Relaxed point defects in AgAu3Sc4O8 (Pmma)

Each is one defect in a periodic cell, named by the atoms that it adds and removes. Nearby atoms may have rearranged, and its site needn't be the most stable one. Unless it was free, the lattice is the bulk crystal's, which may come from another functional.

Ag in place of one O atom (Ag9Au24O63Sc32, charge +2, atomic moments summing to 0.8 μB), loosely relaxed in r2SCAN:
128
Lattice="0 -12.8972 0 0 -6.4486 -11.1706 12.2529 -6.4486 0" pbc="T T T"
Sc 6.109 -16.131 -11.138
O 7.166 -20.977 -10.251
O 7.16 -17.762 -10.26
Au 9.192 -17.759 -10.251
O 7.145 -14.509 -10.255
Au 9.174 -14.511 -10.258
O 11.209 -14.527 -10.262
O 7.198 -11.277 -10.26
O 11.321 -24.137 -10.185
Au 9.2 -20.99 -10.24
O 11.263 -21.012 -10.239
O 11.235 -17.735 -10.237
Au 9.246 -11.273 -10.223
Ag 2.308 -14.71 -9.471
Ag 3.065 -19.75 -9.357
O 5.136 -19.378 -9.326
O 5.145 -16.147 -9.321
O 0.932 -12.915 -9.271
O 5.163 -12.881 -9.327
O 1.027 -9.667 -9.315
O 5.11 -9.682 -9.305
Au 3.074 -9.6 -9.317
O 0.967 -6.566 -9.325
Au 2.837 -17.125 -9.223
Ag 3.122 -12.252 -9.16
Sc 6.145 -20.945 -8.373
Sc 6.108 -17.733 -8.402
Sc 6.067 -14.527 -8.401
Sc 12.194 -14.533 -8.374
Sc 0.011 -11.266 -8.369
Sc 6.197 -11.33 -8.38
Sc 11.934 -20.815 -8.283
Sc 0.065 -4.978 -8.337
O 11.3 -22.63 -7.527
Au 9.23 -9.703 -7.48
O 7.061 -19.349 -7.43
Ag 9.122 -19.242 -7.371
O 11.202 -19.236 -7.375
O 7.132 -16.122 -7.427
Au 9.163 -16.121 -7.439
O 11.209 -16.142 -7.439
O 7.088 -12.93 -7.426
Ag 9.179 -12.921 -7.44
O 11.287 -12.901 -7.44
O 7.186 -9.677 -7.441
O 0.959 -14.497 -6.581
Au 3.005 -14.513 -6.58
Au 3.053 -17.728 -6.484
O 5.072 -17.726 -6.511
O 5.037 -14.529 -6.522
O 1.034 -11.264 -6.497
Au 3.07 -11.252 -6.455
O 5.099 -11.272 -6.525
O 1.007 -8.081 -6.507
Au 3.048 -8.082 -6.495
O 5.083 -8.09 -6.514
O 1.027 -4.855 -6.469
Sc 6.114 -16.125 -5.588
Sc 12.225 -16.123 -5.576
Sc 0.024 -12.882 -5.556
Sc 6.102 -12.908 -5.595
Sc 12.226 -12.916 -5.564
Sc 6.136 -9.681 -5.584
Sc 12.25 -9.678 -5.589
Sc 6.103 -6.458 -5.586
O 11.221 -20.968 -4.687
O 7.133 -17.731 -4.661
O 11.217 -17.735 -4.652
O 7.127 -14.523 -4.665
Au 9.163 -14.513 -4.657
O 11.206 -14.522 -4.653
O 7.141 -11.292 -4.662
Au 9.175 -11.291 -4.665
O 11.215 -11.272 -4.67
O 7.146 -8.072 -4.662
Au 9.18 -8.067 -4.667
Au 9.171 -17.738 -4.646
Ag 3.057 -6.445 -3.754
Au 3.046 -16.126 -3.75
O 5.075 -16.129 -3.728
O 0.973 -12.915 -3.728
Ag 3.06 -12.909 -3.705
O 5.136 -12.9 -3.736
O 1.02 -9.677 -3.727
Au 3.06 -9.686 -3.711
O 5.091 -9.681 -3.727
O 5.136 -6.461 -3.733
O 0.967 -6.447 -3.738
O 1.009 -3.222 -3.74
Sc 6.107 -14.493 -2.798
Sc 0.008 -11.326 -2.821
Sc 6.12 -11.31 -2.789
Sc 12.235 -11.302 -2.799
Sc 6.13 -8.052 -2.789
Sc 12.204 -8.054 -2.798
Sc 0.007 -8.029 -2.821
Sc 6.107 -4.868 -2.795
O 7.124 -16.129 -1.87
Au 9.149 -16.131 -1.884
O 11.192 -16.129 -1.92
O 7.083 -12.908 -1.855
Ag 9.181 -12.897 -1.861
O 7.135 -9.684 -1.862
Au 9.171 -9.687 -1.867
O 11.218 -9.685 -1.865
O 7.086 -6.452 -1.857
Ag 9.181 -6.454 -1.858
O 11.28 -19.342 -1.847
O 11.285 -12.906 -1.845
Au 3.054 -14.535 -0.962
Au 3.052 -8.082 -0.989
O 5.083 -14.536 -0.925
O 1 -11.255 -0.935
Au 3.037 -11.256 -0.887
O 5.068 -11.287 -0.915
O 1.007 -8.103 -0.937
O 5.075 -8.073 -0.93
O 1.023 -4.839 -0.925
Au 3.057 -4.841 -0.933
O 5.085 -4.831 -0.916
O 1.018 -1.631 -0.944
Sc 12.105 -16.138 -0.144
Sc 6.124 -12.909 -0.005
Sc 12.247 -12.886 -0.011
Sc 12.231 -9.676 -0.014
Sc 6.132 -6.455 0
Sc 6.133 -3.234 -0.001
Sc 0.003 -0.021 -0.009

Ag in place of one Sc atom (Ag9Au24O64Sc31, charge -2), relaxed in r2SCAN:
128
Lattice="0 -12.8972 0 0 -6.4486 -11.1706 12.2529 -6.4486 0" pbc="T T T"
O 7.104 -20.991 -10.257
O 7.102 -11.255 -10.257
Au 9.136 -20.894 -10.199
O 7.171 -17.744 -10.238
Au 9.209 -17.73 -10.238
O 11.236 -17.704 -10.24
O 7.171 -14.502 -10.237
Au 9.209 -14.516 -10.237
O 11.237 -14.541 -10.239
Au 9.134 -11.351 -10.2
O 11.118 -24.402 -10.106
O 11.12 -20.745 -10.111
Ag 3.069 -19.323 -9.318
O 5.161 -19.34 -9.318
O 5.156 -16.124 -9.33
O 0.991 -12.891 -9.316
Ag 3.069 -12.921 -9.316
O 5.161 -12.906 -9.317
O 1.022 -9.674 -9.304
Au 3.049 -9.672 -9.296
O 5.086 -9.674 -9.29
O 0.99 -6.457 -9.316
Au 3.121 -16.12 -9.216
O 1.133 -16.122 -9.016
Sc 6.123 -20.941 -8.38
Sc 6.134 -17.754 -8.38
Sc 12.25 -17.766 -8.382
Sc 0.001 -17.737 -8.404
Sc -0.001 -14.507 -8.406
Sc 6.134 -14.492 -8.38
Sc 12.251 -14.48 -8.381
Sc 6.123 -11.304 -8.38
O 11.21 -22.571 -7.431
O 7.094 -19.351 -7.435
Ag 9.196 -19.357 -7.44
O 11.288 -19.332 -7.421
O 7.152 -16.123 -7.439
Au 9.197 -16.122 -7.446
O 11.233 -16.123 -7.448
O 7.094 -12.895 -7.435
Ag 9.197 -12.888 -7.441
O 11.289 -12.913 -7.42
O 7.136 -9.674 -7.446
Au 9.18 -9.674 -7.443
Au 3.061 -17.741 -6.493
O 5.106 -17.726 -6.512
O 1.028 -14.508 -6.478
Au 3.06 -14.502 -6.491
O 5.105 -14.52 -6.513
O 1.035 -11.269 -6.513
Au 3.064 -11.283 -6.513
O 5.103 -11.279 -6.509
O 1.035 -8.078 -6.512
Au 3.064 -8.065 -6.513
O 5.103 -8.069 -6.509
O 1.028 -4.839 -6.477
Sc 0.01 -16.122 -5.595
Sc 6.127 -16.122 -5.586
Sc 12.243 -16.122 -5.578
Sc 0 -12.898 -5.587
Sc 6.126 -12.9 -5.586
Sc 6.126 -9.674 -5.587
Sc -0.001 -6.449 -5.586
Sc 6.126 -6.448 -5.586
O 11.218 -20.975 -4.659
O 7.146 -17.726 -4.659
Au 9.191 -17.741 -4.681
O 11.224 -17.736 -4.695
O 7.146 -14.519 -4.659
Au 9.191 -14.502 -4.679
O 11.224 -14.508 -4.695
O 7.149 -11.279 -4.664
Au 9.188 -11.282 -4.661
O 11.217 -11.269 -4.659
O 7.149 -8.07 -4.663
Au 9.189 -8.063 -4.66
O 0.962 -12.913 -3.753
O 0.962 -6.434 -3.753
Au 3.055 -16.122 -3.728
O 5.1 -16.122 -3.734
Ag 3.055 -12.888 -3.733
O 5.158 -12.895 -3.738
O 1.042 -9.674 -3.74
Au 3.072 -9.672 -3.729
O 5.117 -9.674 -3.726
Ag 3.055 -6.46 -3.734
O 5.159 -6.453 -3.737
O 1.019 -3.224 -3.724
Sc 12.25 -17.737 -2.769
Sc 0.002 -14.479 -2.79
Sc 6.115 -14.491 -2.792
Sc 12.251 -14.507 -2.768
Sc 6.129 -11.306 -2.792
Sc 6.129 -8.043 -2.792
Sc 0.002 -4.867 -2.79
Sc 6.116 -4.856 -2.791
O 11.12 -16.121 -2.152
Au 9.132 -16.122 -1.955
O 11.26 -19.353 -1.857
O 7.092 -12.906 -1.855
Ag 9.184 -12.923 -1.856
O 11.261 -12.89 -1.857
O 7.166 -9.675 -1.882
Au 9.202 -9.673 -1.876
O 11.229 -9.673 -1.868
O 7.091 -6.442 -1.855
Ag 9.183 -6.425 -1.855
O 7.095 -16.122 -1.843
O 1.137 -11.512 -1.068
O 1.137 -7.835 -1.068
Au 3.121 -11.354 -0.974
Au 3.121 -7.993 -0.974
Au 3.043 -14.517 -0.934
O 5.081 -14.503 -0.934
O 5.151 -11.256 -0.915
O 5.151 -8.093 -0.915
O 1.015 -4.806 -0.932
Au 3.043 -4.83 -0.936
O 5.08 -4.846 -0.934
O 1.015 -1.644 -0.932
Sc 12.25 -19.308 -0.001
Sc 6.127 -12.9 -0.001
Ag 0.024 -9.678 -0.007
Sc 6.188 -9.674 0.001
Sc -0.001 -6.489 -0.001
Sc 6.126 -6.45 -0.001
Sc 0 -3.226 -0.001
Sc 6.063 -3.226 -0.002

Ag in place of one Sc atom (Ag9Au24O64Sc31, charge -1, atomic moments summing to 1 μB), relaxed in r2SCAN:
128
Lattice="0 -12.8972 0 0 -6.4486 -11.1706 12.2529 -6.4486 0" pbc="T T T"
Sc 6.084 -9.674 -11.168
O 7.137 -20.981 -10.255
O 7.135 -11.264 -10.255
O 11.18 -24.258 -10.174
Au 9.175 -20.963 -10.231
O 11.185 -20.896 -10.182
O 7.171 -17.739 -10.25
Au 9.205 -17.744 -10.245
O 11.235 -17.726 -10.247
O 7.17 -14.506 -10.249
Au 9.205 -14.502 -10.242
O 11.235 -14.521 -10.245
Au 9.172 -11.285 -10.229
Ag 3.07 -19.33 -9.318
O 5.167 -19.343 -9.317
O 5.167 -16.123 -9.324
O 0.983 -12.901 -9.325
Ag 3.07 -12.918 -9.318
O 5.166 -12.903 -9.317
O 1.023 -9.675 -9.313
Au 3.056 -9.673 -9.306
O 5.095 -9.673 -9.296
O 0.982 -6.448 -9.324
Au 3.139 -16.122 -9.203
O 1.154 -16.123 -8.993
Sc 6.132 -20.941 -8.38
Sc 6.148 -17.755 -8.38
Sc 0.034 -17.733 -8.373
Sc 0.038 -14.513 -8.374
Sc 6.147 -14.491 -8.38
Sc 0.002 -11.318 -8.383
Sc 6.13 -11.305 -8.38
Sc 0.004 -8.032 -8.382
O 11.238 -16.124 -7.459
O 11.222 -22.57 -7.429
O 7.103 -19.353 -7.434
Ag 9.2 -19.362 -7.441
O 11.292 -19.347 -7.434
O 7.161 -16.123 -7.437
Au 9.202 -16.122 -7.449
O 7.102 -12.892 -7.434
Ag 9.2 -12.885 -7.441
O 11.293 -12.901 -7.433
O 7.147 -9.675 -7.446
Au 9.189 -9.673 -7.433
Au 3.069 -17.742 -6.49
O 5.11 -17.727 -6.517
O 1.034 -14.51 -6.466
Au 3.068 -14.5 -6.489
O 5.109 -14.518 -6.517
O 1.035 -11.275 -6.519
Au 3.067 -11.285 -6.521
O 5.104 -11.278 -6.513
O 1.035 -8.074 -6.517
Au 3.067 -8.062 -6.521
O 5.105 -8.071 -6.514
O 1.034 -4.838 -6.466
Sc 6.127 -16.122 -5.586
Sc 12.25 -16.123 -5.592
Sc 0 -12.898 -5.586
Sc 6.127 -12.899 -5.586
Sc 6.127 -9.674 -5.587
Sc 0 -6.45 -5.586
Sc 6.126 -6.45 -5.586
Sc 0.003 -3.226 -5.58
O 11.218 -20.97 -4.654
O 7.142 -17.727 -4.655
Au 9.184 -17.744 -4.686
O 11.218 -17.735 -4.706
O 7.143 -14.518 -4.655
Au 9.184 -14.501 -4.685
O 11.219 -14.51 -4.707
O 7.148 -11.278 -4.659
Au 9.186 -11.284 -4.652
O 11.217 -11.274 -4.655
O 7.148 -8.071 -4.659
Au 9.186 -8.063 -4.651
Au 3.051 -16.121 -3.724
O 5.092 -16.122 -3.736
O 0.96 -12.899 -3.738
Ag 3.052 -12.884 -3.733
O 5.149 -12.892 -3.739
O 1.032 -9.674 -3.743
Au 3.065 -9.673 -3.742
O 5.108 -9.674 -3.727
Ag 3.052 -6.463 -3.733
O 5.15 -6.456 -3.738
O 0.96 -6.447 -3.739
O 1.015 -3.225 -3.713
Sc 12.25 -20.928 -2.789
Sc 12.216 -17.731 -2.798
Sc 6.104 -14.489 -2.792
Sc 12.218 -14.513 -2.798
Sc 6.121 -11.306 -2.792
Sc 12.249 -11.316 -2.791
Sc 6.123 -8.043 -2.792
Sc 6.105 -4.858 -2.792
O 11.098 -16.122 -2.18
Au 9.113 -16.122 -1.974
O 7.087 -12.903 -1.855
Ag 9.183 -12.915 -1.856
O 7.156 -9.675 -1.877
Au 9.196 -9.673 -1.866
O 11.229 -9.673 -1.86
O 7.087 -6.445 -1.855
Ag 9.183 -6.431 -1.856
O 11.271 -19.344 -1.847
O 7.085 -16.122 -1.848
O 11.271 -12.9 -1.847
O 1.067 -11.348 -0.989
O 1.072 -7.988 -0.998
Au 3.047 -14.502 -0.929
O 5.081 -14.506 -0.923
Au 3.078 -11.283 -0.944
O 5.115 -11.264 -0.917
Au 3.081 -8.061 -0.948
O 5.118 -8.083 -0.917
O 1.017 -4.827 -0.927
Au 3.047 -4.845 -0.931
O 5.081 -4.842 -0.923
O 1.017 -1.622 -0.925
Sc 12.25 -19.317 0.001
Ag 12.251 -16.122 -0.001
Sc 6.126 -12.899 -0.001
Sc 6.167 -9.674 -0.004
Sc 0.003 -6.479 -0.002
Sc 6.127 -6.449 -0.001
Sc -0.001 -3.225 -0.001

Sc in place of one O atom (Ag8Au24O63Sc33, charge +1), loosely relaxed in r2SCAN:
128
Lattice="0 -12.8972 0 0 -6.4486 -11.1706 12.2529 -6.4486 0" pbc="T T T"
O 11.219 -24.225 -10.265
O 7.143 -20.957 -10.26
O 11.21 -21.001 -10.254
Au 9.167 -17.764 -10.253
O 11.206 -17.782 -10.262
O 7.155 -14.5 -10.278
Au 9.187 -14.517 -10.259
O 7.149 -11.284 -10.275
Au 9.178 -11.314 -10.26
Au 9.175 -20.972 -10.247
O 7.135 -17.726 -10.248
O 11.22 -14.547 -10.249
O 1.031 -16.162 -9.376
Au 3.061 -16.11 -9.356
Ag 3.059 -12.878 -9.366
Au 3.056 -9.681 -9.368
O 0.977 -6.503 -9.369
Ag 3.059 -19.381 -9.281
O 5.134 -19.347 -9.323
O 5.079 -16.109 -9.344
O 0.972 -12.948 -9.333
O 5.144 -12.895 -9.327
O 1.008 -9.715 -9.346
O 5.102 -9.668 -9.335
Sc 12.247 -11.359 -8.484
Sc 12.24 -20.998 -8.399
Sc 6.132 -20.929 -8.389
Sc 6.075 -17.755 -8.351
Sc 12.214 -17.802 -8.395
Sc 6.166 -14.489 -8.402
Sc 6.148 -11.295 -8.397
Sc 0.024 -8.086 -8.395
O 11.258 -22.696 -7.479
O 7.19 -16.134 -7.524
Au 9.207 -16.137 -7.5
O 11.231 -16.137 -7.479
Au 9.211 -9.729 -7.478
O 7.179 -9.647 -7.483
Ag 9.221 -19.379 -7.402
O 11.36 -19.425 -7.388
O 7.094 -19.341 -7.447
O 7.052 -12.905 -7.409
Ag 9.182 -12.897 -7.426
O 11.327 -12.883 -7.443
Au 3.078 -10.923 -6.719
Sc 3.109 -15.464 -6.616
O 1.115 -14.826 -6.636
O 5.056 -14.737 -6.639
O 1.031 -11.209 -6.599
O 5.12 -11.159 -6.581
O 5.086 -17.651 -6.518
O 0.991 -8.114 -6.494
Au 3.037 -8.021 -6.511
O 5.077 -8.049 -6.529
Au 2.22 -5.176 -6.538
Sc 6.047 -19.29 -5.626
Sc 6.255 -16.165 -5.635
Sc 12.217 -16.195 -5.6
Sc 0.262 -12.951 -5.616
Sc 5.944 -12.908 -5.619
Sc 12.124 -9.667 -5.576
Sc 6.181 -9.647 -5.604
Sc 12.12 -13.034 -5.547
Au 3.071 -13.257 -5.427
O 11.258 -20.956 -4.72
Au 9.23 -17.805 -4.684
O 11.276 -17.841 -4.726
O 7.107 -14.466 -4.706
Au 9.137 -14.518 -4.677
O 7.127 -11.315 -4.715
Au 9.17 -11.326 -4.716
O 11.232 -11.333 -4.712
O 7.16 -8.031 -4.68
Au 9.2 -8.049 -4.699
O 7.19 -17.762 -4.648
O 11.177 -14.602 -4.643
Au 3.059 -16.127 -3.802
O 5.098 -16.118 -3.781
O 5.104 -9.676 -3.755
O 0.939 -6.517 -3.758
Ag 3.035 -6.449 -3.8
O 5.122 -6.437 -3.751
O 1.008 -3.251 -3.765
O 5.173 -12.876 -3.677
O 1.013 -9.733 -3.736
Au 3.061 -9.717 -3.743
O 0.936 -12.934 -3.643
Sc 12.192 -17.806 -2.817
Sc 6.127 -14.477 -2.818
Ag 3.06 -12.835 -2.845
Sc 6.159 -11.303 -2.817
Sc 0.016 -8.099 -2.787
Sc 12.215 -8.071 -2.801
Sc 6.11 -8.028 -2.827
Sc 0.016 -4.905 -2.81
Sc 6.106 -4.852 -2.814
O 11.202 -16.152 -1.883
O 7.131 -16.121 -1.887
Au 9.165 -16.137 -1.884
O 11.285 -12.938 -1.87
O 7.151 -9.654 -1.889
Au 9.184 -9.694 -1.897
O 11.219 -9.733 -1.898
Ag 9.155 -6.464 -1.852
O 7.067 -6.443 -1.868
O 11.246 -19.392 -1.831
O 7.095 -12.896 -1.831
Ag 9.188 -12.915 -1.841
Au 3.047 -4.86 -0.96
O 5.078 -14.533 -0.925
O 1.019 -11.284 -0.919
O 5.084 -11.241 -0.914
O 1.019 -8.115 -0.93
Au 3.056 -8.069 -0.948
O 5.087 -8.075 -0.945
O 1.015 -4.863 -0.945
O 5.077 -4.817 -0.944
O 1.014 -1.695 -0.93
Au 3.05 -14.66 -0.819
Au 3.053 -11.146 -0.772
Sc 12.195 -16.151 -0.037
Sc 6.134 -16.117 -0.016
Sc 6.111 -12.887 -0.001
Sc 12.247 -12.936 -0.016
Sc 6.167 -9.667 -0.021
Sc 12.194 -9.72 -0.013
Sc 6.09 -6.446 -0.023
Sc 0.009 -0.056 -0.034

Sc in place of one O atom (Ag8Au24O63Sc33, charge +3), loosely relaxed in r2SCAN:
128
Lattice="0 -12.8972 0 0 -6.4486 -11.1706 12.2529 -6.4486 0" pbc="T T T"
O 11.201 -20.932 -10.255
O 7.178 -17.797 -10.284
Au 9.211 -17.738 -10.264
O 7.206 -11.328 -10.252
O 11.321 -24.092 -10.222
O 7.09 -20.971 -10.199
Au 9.146 -20.952 -10.225
O 11.234 -17.667 -10.247
O 7.164 -14.581 -10.211
Au 9.231 -14.467 -10.211
O 11.307 -14.38 -10.214
Au 9.255 -11.267 -10.234
Sc 3.512 -17.728 -9.469
O 1.332 -18.963 -9.409
Au 2.007 -15.56 -9.365
Au 3.07 -10.029 -9.361
O 4.958 -19.191 -9.333
O 5.008 -16.367 -9.331
O 0.911 -12.869 -9.284
Ag 3.038 -12.888 -9.27
O 5.139 -12.943 -9.334
O 5.102 -9.788 -9.322
O 1.041 -9.667 -9.32
Ag 2.959 -7.476 -9.09
Sc 6.374 -17.771 -8.36
Sc 0.044 -17.712 -8.358
Sc 6.033 -14.544 -8.386
Sc 12.243 -14.499 -8.351
Sc 6.178 -11.377 -8.381
Sc 0.01 -11.243 -8.374
Sc 6.05 -8.116 -8.364
Sc 11.99 -20.783 -8.314
O 11.251 -22.548 -7.487
O 7.053 -19.454 -7.453
Au 9.19 -16.07 -7.458
O 11.235 -16.037 -7.467
O 7.08 -12.997 -7.453
Ag 9.205 -12.912 -7.487
O 11.355 -12.839 -7.515
O 7.136 -9.68 -7.471
Au 9.189 -9.674 -7.481
Ag 9.13 -19.351 -7.357
O 11.203 -19.207 -7.387
O 7.149 -16.108 -7.437
O 5.108 -17.758 -6.585
Au 3.089 -17.706 -6.573
Au 3 -14.495 -6.554
O 5.037 -14.563 -6.526
O 0.957 -14.429 -6.538
Au 3.066 -11.283 -6.504
O 5.107 -11.315 -6.529
O 1.026 -11.217 -6.505
O 5.067 -8.13 -6.492
O 1.028 -8.029 -6.499
O 1.064 -4.765 -6.501
Au 3.049 -8.106 -6.386
Sc 6.079 -16.153 -5.577
Sc 12.235 -16.074 -5.57
Sc 0.007 -16.049 -5.579
Sc 6.109 -12.945 -5.6
Sc 0.006 -12.827 -5.558
Sc 12.246 -12.833 -5.588
Sc 6.142 -9.722 -5.581
Sc 6.084 -6.493 -5.576
O 11.212 -20.91 -4.655
O 7.117 -17.764 -4.686
Au 9.155 -17.722 -4.669
O 11.194 -17.666 -4.669
O 7.125 -14.562 -4.669
Au 9.166 -14.495 -4.68
O 11.209 -14.448 -4.69
O 7.149 -11.327 -4.668
Au 9.187 -11.282 -4.683
O 11.223 -11.217 -4.69
O 7.134 -8.098 -4.661
Au 9.173 -8.055 -4.65
Ag 3.051 -12.903 -3.77
O 0.966 -6.379 -3.757
O 5.075 -16.165 -3.726
Au 3.042 -16.118 -3.737
O 5.135 -12.929 -3.743
O 0.961 -12.839 -3.725
Au 3.049 -9.672 -3.724
O 5.088 -9.717 -3.729
O 1.01 -9.619 -3.734
O 5.13 -6.484 -3.734
Ag 3.049 -6.428 -3.688
O 1.008 -3.157 -3.726
Sc 12.222 -20.873 -2.782
Sc 12.206 -17.704 -2.824
Sc 6.096 -14.529 -2.806
Sc 12.244 -14.407 -2.829
Sc 6.121 -11.344 -2.815
Sc 12.231 -11.24 -2.8
Sc 6.105 -8.078 -2.793
Sc 6.126 -4.9 -2.793
O 7.126 -16.153 -1.87
Au 9.154 -16.103 -1.887
O 11.19 -16.05 -1.916
Ag 9.18 -12.882 -1.872
O 11.277 -12.835 -1.857
O 7.137 -9.716 -1.869
Au 9.178 -9.661 -1.86
O 11.219 -9.612 -1.855
O 7.092 -6.495 -1.858
O 11.305 -19.274 -1.797
O 7.074 -12.932 -1.849
Ag 9.196 -6.448 -1.812
Au 3.053 -11.208 -1.018
O 1.036 -11.149 -0.997
O 1.005 -8.009 -0.966
O 5.097 -14.565 -0.909
Au 3.073 -14.524 -0.927
O 5.068 -11.301 -0.906
Au 3.054 -8.057 -0.909
O 5.093 -8.122 -0.896
O 5.103 -4.874 -0.917
O 1.025 -4.763 -0.93
Au 3.064 -4.843 -0.946
O 1.049 -1.577 -0.926
Sc 12.132 -16.039 -0.118
Sc 6.132 -12.946 -0.033
Sc 0.141 -12.801 -0.01
Sc 6.181 -9.704 -0.008
Sc 12.222 -9.608 -0.01
Sc 6.151 -6.495 -0.002
Sc 0.015 -6.381 -0.017
Sc 6.153 -3.285 -0.003

Sc in place of one O atom (Ag8Au24O63Sc33, charge +5), loosely relaxed in r2SCAN:
128
Lattice="0 -12.8972 0 0 -6.4486 -11.1706 12.2529 -6.4486 0" pbc="T T T"
Sc 0.041 -16.074 -11.166
Sc 6.146 -19.4 -11.114
Sc 6.049 -16.171 -11.132
Sc 6.148 -12.954 -11.13
Sc 6.207 -9.729 -11.127
O 11.27 -24.156 -10.187
O 7.206 -21.01 -10.213
Au 9.238 -20.957 -10.225
O 11.283 -20.917 -10.244
Au 9.147 -17.781 -10.195
O 7.132 -17.745 -10.226
O 11.191 -17.739 -10.192
O 7.109 -14.593 -10.208
O 7.195 -11.338 -10.211
Au 9.217 -11.297 -10.191
Au 9.103 -14.437 -10.138
O 11.144 -14.345 -10.11
O 1.086 -9.491 -9.473
O 1.044 -12.827 -9.365
O 5.171 -19.402 -9.292
Au 3.042 -16.184 -9.273
O 5.063 -16.178 -9.254
O 1.009 -16.128 -9.268
Ag 3.117 -12.897 -9.302
O 5.177 -12.919 -9.276
O 5.156 -9.714 -9.239
Au 3.163 -9.624 -9.033
Ag 3.068 -19.111 -8.79
Sc 0.081 -14.391 -8.384
Sc 0.111 -11.284 -8.393
Sc 12.038 -23.951 -8.27
Sc 6.199 -20.954 -8.341
Sc 6.146 -17.794 -8.342
Sc 12.118 -14.587 -8.285
Sc 6.103 -14.529 -8.327
Sc 6.195 -11.359 -8.328
O 11.333 -19.257 -7.497
O 11.244 -16.145 -7.453
O 11.407 -12.85 -7.539
O 11.215 -22.387 -7.383
O 7.122 -19.357 -7.383
Ag 9.221 -19.307 -7.423
O 7.15 -16.152 -7.413
Au 9.181 -16.135 -7.426
O 7.142 -12.957 -7.402
Ag 9.254 -12.894 -7.4
O 7.169 -9.707 -7.395
Au 9.183 -9.619 -7.392
O 1.047 -8.052 -6.569
O 5.075 -17.74 -6.468
Au 3.085 -14.497 -6.501
O 5.104 -14.541 -6.461
O 1.054 -14.436 -6.503
Au 3.102 -11.269 -6.54
O 5.123 -11.316 -6.487
O 1.068 -11.221 -6.525
O 5.095 -8.087 -6.495
Au 3.077 -8.049 -6.518
O 1.018 -4.726 -6.542
Au 3.051 -17.626 -6.428
Sc 12.199 -19.28 -5.61
Sc 0.063 -16.032 -5.553
Sc 6.141 -9.701 -5.55
Sc 0.035 -9.637 -5.556
Sc 0.066 -6.392 -5.6
Sc 6.135 -16.15 -5.549
Sc 6.188 -12.931 -5.55
Sc 6.138 -6.471 -5.549
O 11.219 -20.914 -4.683
Au 9.195 -17.699 -4.657
O 11.243 -17.654 -4.664
Au 9.222 -14.495 -4.663
O 11.262 -14.453 -4.707
Au 9.211 -11.279 -4.656
O 11.266 -11.232 -4.699
Au 9.17 -8.045 -4.658
O 7.159 -17.748 -4.626
O 7.192 -14.558 -4.627
O 7.169 -11.299 -4.61
O 7.136 -8.092 -4.614
Ag 3.055 -12.754 -4.057
O 0.975 -12.858 -3.765
Ag 3.062 -6.457 -3.773
O 5.109 -16.136 -3.666
O 5.141 -12.95 -3.724
O 5.075 -9.715 -3.717
O 1.031 -9.598 -3.718
Au 3.061 -9.648 -3.722
O 5.126 -6.46 -3.715
O 0.986 -6.403 -3.741
O 1.051 -3.151 -3.675
Au 3.088 -16.075 -3.64
Sc 12.219 -20.887 -2.862
Sc 6.231 -14.538 -2.757
Sc 12.195 -14.436 -2.8
Sc 6.089 -11.347 -2.768
Sc 12.249 -11.267 -2.84
Sc 0.052 -11.226 -2.836
Sc 6.061 -8.075 -2.767
Sc 6.142 -4.896 -2.764
O 11.083 -9.657 -2.053
O 11.199 -19.271 -1.988
Au 9.057 -9.689 -1.951
Ag 9.113 -6.418 -2.015
O 7.192 -16.185 -1.827
Au 9.226 -16.132 -1.841
O 11.271 -16.099 -1.842
O 7.085 -12.908 -1.819
Ag 9.188 -12.875 -1.849
O 11.312 -12.808 -1.835
O 7.053 -9.711 -1.82
O 7.059 -6.512 -1.826
Au 3.387 -13.915 -1.66
Au 3.111 -5.138 -1.022
O 0.975 -11.357 -0.873
O 5.022 -11.34 -0.878
Au 3.045 -8.095 -0.901
O 5.055 -8.101 -0.878
O 1.025 -8.029 -0.934
O 5.114 -4.891 -0.884
O 1.028 -4.572 -0.872
O 5.158 -14.63 -0.843
Au 3 -11.306 -0.832
O 0.674 -1.686 -0.817
Sc 11.909 -6.377 -0.177
Sc 2.074 -2.898 -0.2
Sc 11.402 -9.594 -0.076
Sc 0.011 -6.412 -0.006
